Relaxed crystal structures

Ge2OsTe2 (P21/c), relaxed in r2SCAN+rVV10:
{"group": "P2_1/c", "cell": {"a": 5.311, "b": 5.309, "c": 7.959, "beta": 99.25}, "sites": [["Os", "2a", 0, 0, 0], ["Te", "4e", 0.7825, 0.1903, 0.2519], ["Ge", "4e", 0.3522, 0.1713, 0.5586]]}

Ga6W11Te6S22 (P-6), relaxed in r2SCAN+rVV10:
{"group": "P-6", "cell": {"a": 6.278, "c": 28.448}, "sites": [["W", "3j", 0.3329, -0.0004, 0], ["Te", "6l", 0.6666, 0.0009, 0.0622], ["W", "2g", 0, 0, 0.2447], ["W", "6l", 0.5012, 0.0002, 0.2447], ["S", "2i", "2/3", "1/3", 0.1893], ["S", "6l", 0.165, 0.3334, 0.1895], ["S", "2i", "2/3", "1/3", 0.3002], ["S", "6l", 0.1651, 0.3334, 0.3], ["S", "6l", 0.6666, 0.0008, 0.4202], ["Ga", "6l", 0.3328, -0.0004, 0.4571]]}

Ga6W11Te5Se6S17 (P3), relaxed in r2SCAN+rVV10:
{"group": "P3", "cell": {"a": 6.316, "c": 27.992}, "sites": [["W", "3d", 0.3202, 0.0002, 0], ["Te", "1a", 0, 0, 0.0659], ["Te", "1b", "1/3", "2/3", 0.0616], ["Te", "1c", "2/3", "1/3", 0.0616], ["Se", "1a", 0, 0, 0.9439], ["Te", "1b", "1/3", "2/3", 0.9378], ["Te", "1c", "2/3", "1/3", 0.9377], ["Se", "3d", 0.3337, 0.0001, 0.1858], ["Ga", "3d", 0.6667, -0.0004, 0.2291], ["Ga", "3d", 0.6668, 0.004, 0.3158], ["Se", "1a", 0, 0, 0.3592], ["Se", "1b", "1/3", "2/3", 0.3591], ["S", "1c", "2/3", "1/3", 0.3526], ["S", "1c", "2/3", "1/3", 0.4793], ["S", "3d", 0.1666, 0.3332, 0.4791], ["W", "1a", 0, 0, 0.5351], ["W", "3d", 0.4999, -0.0001, 0.5351], ["S", "1c", "2/3", "1/3", 0.5911], ["S", "3d", 0.1667, 0.3333, 0.591], ["S", "1a", 0, 0, 0.7024], ["S", "3d", 0.4999, -0.0001, 0.7024], ["W", "1c", "2/3", "1/3", 0.7583], ["W", "3d", 0.1668, 0.3334, 0.7584], ["S", "1a", 0, 0, 0.8142], ["S", "3d", 0.5, 0.0002, 0.8143]]}

Ga6W8Mo3Te5Se6S17 (P3), relaxed in r2SCAN+rVV10:
{"group": "P3", "cell": {"a": 6.319, "c": 27.973}, "sites": [["Mo", "3d", 0.3226, 0.0002, 0], ["Te", "1a", 0, 0, 0.0655], ["Te", "1b", "1/3", "2/3", 0.0618], ["Te", "1c", "2/3", "1/3", 0.0619], ["Se", "1a", 0, 0, 0.9443], ["Te", "1b", "1/3", "2/3", 0.9375], ["Te", "1c", "2/3", "1/3", 0.9375], ["Se", "3d", 0.3336, 0.0001, 0.1856], ["Ga", "3d", 0.6667, -0.0004, 0.2289], ["Ga", "3d", 0.6668, 0.004, 0.3157], ["Se", "1a", 0, 0, 0.3591], ["Se", "1b", "1/3", "2/3", 0.359], ["S", "1c", "2/3", "1/3", 0.3525], ["S", "1c", "2/3", "1/3", 0.4792], ["S", "3d", 0.1666, 0.3332, 0.479], ["W", "1a", 0, 0, 0.535], ["W", "3d", 0.4999, -0.0001, 0.535], ["S", "1c", "2/3", "1/3", 0.591], ["S", "3d", 0.1667, 0.3333, 0.591], ["S", "1a", 0, 0, 0.7025], ["S", "3d", 0.4999, -0.0001, 0.7025], ["W", "1c", "2/3", "1/3", 0.7584], ["W", "3d", 0.1668, 0.3334, 0.7584], ["S", "1a", 0, 0, 0.8143], ["S", "3d", 0.5, 0.0002, 0.8144]]}

Ge6W8Mo3As6Te5Se2S15 (P3), relaxed in r2SCAN+rVV10:
{"group": "P3", "cell": {"a": 6.344, "c": 27.951}, "sites": [["Mo", "3d", 0.3224, 0.0002, 0], ["Te", "1a", 0, 0, 0.0655], ["Te", "1b", "1/3", "2/3", 0.0617], ["Te", "1c", "2/3", "1/3", 0.0618], ["Se", "1a", 0, 0, 0.9444], ["Te", "1b", "1/3", "2/3", 0.9376], ["Te", "1c", "2/3", "1/3", 0.9376], ["As", "3d", 0.3329, -0.001, 0.1835], ["Ge", "1a", 0, 0, 0.2252], ["Ge", "1b", "1/3", "2/3", 0.2254], ["Ge", "1c", "2/3", "1/3", 0.2247], ["Ge", "1a", 0, 0, 0.313], ["Ge", "1b", "1/3", "2/3", 0.3131], ["Ge", "1c", "2/3", "1/3", 0.3121], ["As", "3d", 0.335, 0.0018, 0.3543], ["Se", "1c", "2/3", "1/3", 0.4735], ["S", "3d", 0.1677, 0.3333, 0.4799], ["W", "1a", 0, 0, 0.5356], ["W", "3d", 0.4984, -0.0021, 0.5355], ["S", "1c", "2/3", "1/3", 0.5906], ["S", "3d", 0.167, 0.3331, 0.5916], ["S", "1a", 0, 0, 0.7029], ["S", "3d", 0.4999, 0, 0.7028], ["W", "1c", "2/3", "1/3", 0.7587], ["W", "3d", 0.1668, 0.3334, 0.7587], ["S", "1a", 0, 0, 0.8145], ["S", "3d", 0.5, 0.0002, 0.8146]]}

Ge6W8Mo3As6Te6Se2S14 (P3), relaxed in r2SCAN+rVV10:
{"group": "P3", "cell": {"a": 6.362, "c": 28.008}, "sites": [["Mo", "3d", 0.3334, 0, 0], ["Te", "3d", 0.6667, 0, 0.0626], ["Te", "3d", 0.6671, -0.0001, 0.9375], ["As", "3d", 0.3335, 0.0001, 0.1811], ["Ge", "3d", 0.6667, -0.0001, 0.2225], ["Ge", "3d", 0.6667, 0, 0.3098], ["As", "3d", 0.3337, 0.0003, 0.3511], ["Se", "1c", "2/3", "1/3", 0.4694], ["S", "3d", 0.1678, 0.3333, 0.4757], ["W", "1a", 0, 0, 0.5312], ["W", "3d", 0.4983, -0.0022, 0.5311], ["S", "1c", "2/3", "1/3", 0.5859], ["S", "3d", 0.167, 0.3331, 0.5869], ["S", "1a", 0, 0, 0.6981], ["S", "3d", 0.4996, 0.0003, 0.6971], ["W", "1c", "2/3", "1/3", 0.7528], ["W", "3d", 0.1684, 0.3355, 0.7529], ["Se", "1a", 0, 0, 0.8146], ["S", "3d", 0.4988, 0.0001, 0.8083]]}

Ge6W8Mo3As6Te5Se2S15 (P3), relaxed in r2SCAN+rVV10:
{"group": "P3", "cell": {"a": 6.358, "c": 27.864}, "sites": [["Mo", "3d", 0.9873, 0.3872, 0], ["Te", "3d", 0.3103, 0.3108, 0.064], ["Se", "1c", "2/3", "1/3", 0.9399], ["Te", "1a", 0, 0, 0.9525], ["Te", "1b", "1/3", "2/3", 0.9343], ["As", "3d", 0.3342, -0.0003, 0.184], ["Ge", "1a", 0, 0, 0.2254], ["Ge", "1b", "1/3", "2/3", 0.2259], ["Ge", "1c", "2/3", "1/3", 0.2256], ["Ge", "1a", 0, 0, 0.3136], ["Ge", "1b", "1/3", "2/3", 0.3137], ["Ge", "1c", "2/3", "1/3", 0.3132], ["As", "3d", 0.3342, 0.0011, 0.3551], ["Se", "1c", "2/3", "1/3", 0.4753], ["S", "3d", 0.1676, 0.3333, 0.4817], ["W", "1a", 0, 0, 0.5375], ["W", "3d", 0.4984, -0.0022, 0.5374], ["S", "1c", "2/3", "1/3", 0.5925], ["S", "3d", 0.167, 0.3331, 0.5936], ["S", "1a", 0, 0, 0.7052], ["S", "3d", 0.4998, -0.0003, 0.7052], ["W", "1c", "2/3", "1/3", 0.761], ["W", "3d", 0.1667, 0.3333, 0.7612], ["S", "1a", 0, 0, 0.817], ["S", "3d", 0.5004, 0.001, 0.8171]]}
